Relaxed structures: Fm-3m TaN(100) on P4/nmm ZrS(001)

5 cells of TaN(100) on 4 of ZrS(001), with [031] along [100]; the film is strained by +3.5% and +3.5% in the plane and −1.2% along its normal. The learned potential PET-MAD placed the film on the substrate, for up to three pairs of terminations. DFT then relaxed up to 6 Å on each side of the interface, with the rest of the substrate held and the rest of the film rigid, and the same atoms of each slab alone.

The strained slab of Fm-3m TaN(100) alone (30 N and 30 Ta atoms), relaxed in r2SCAN+rVV10:
60
Lattice="7.1841 0 0 0 7.1841 0 0 0 25.6" pbc="T T F"
N 1.802 0.069 7.183
N 3.15 4.231 7.161
N 4.694 1.33 7.277
N 0.29 2.867 7.445
N 6.053 5.677 7.381
Ta 2.629 2.093 7.547
Ta 6.851 0.624 7.582
Ta 5.276 3.59 7.602
Ta 1.13 5.114 7.58
Ta 3.819 6.358 7.581
Ta 4.546 1.62 9.499
Ta 3.233 4.182 9.483
Ta 1.622 7.12 9.508
N 2.292 2.075 9.609
Ta 0.162 2.736 9.569
N 1.082 4.796 9.63
Ta 6.286 5.801 9.601
N 3.913 6.488 9.592
N 6.607 0.714 9.657
N 5.405 3.766 9.685
N 1.671 0.206 11.687
N 4.594 1.257 11.675
N 0.515 2.993 11.735
N 3.355 4.266 11.681
Ta 6.745 0.926 11.827
Ta 2.645 2.25 11.816
Ta 5.464 3.383 11.81
Ta 1.206 5.15 11.812
N 6.076 5.742 11.774
Ta 3.657 6.379 11.782
N 6.63 0.677 13.935
Ta 4.495 1.405 13.883
N 2.319 2.114 13.935
Ta 0.185 2.842 13.883
N 5.193 3.551 13.935
Ta 3.058 4.279 13.883
N 0.882 4.988 13.935
Ta 5.932 5.716 13.883
N 3.756 6.425 13.935
Ta 1.622 7.152 13.883
N 1.898 0.087 16.017
N 4.772 1.524 16.017
N 0.462 2.961 16.017
N 3.335 4.397 16.017
N 6.209 5.834 16.017
Ta 6.919 0.802 16.137
Ta 2.609 2.239 16.137
Ta 5.482 3.675 16.137
Ta 1.172 5.112 16.137
Ta 4.046 6.549 16.137
Ta 1.663 0.01 18.077
Ta 4.537 1.447 18.077
Ta 0.226 2.883 18.077
Ta 3.1 4.32 18.077
Ta 5.974 5.757 18.077
N 6.712 0.734 18.38
N 2.402 2.171 18.38
N 5.276 3.608 18.38
N 0.965 5.045 18.38
N 3.839 6.482 18.38
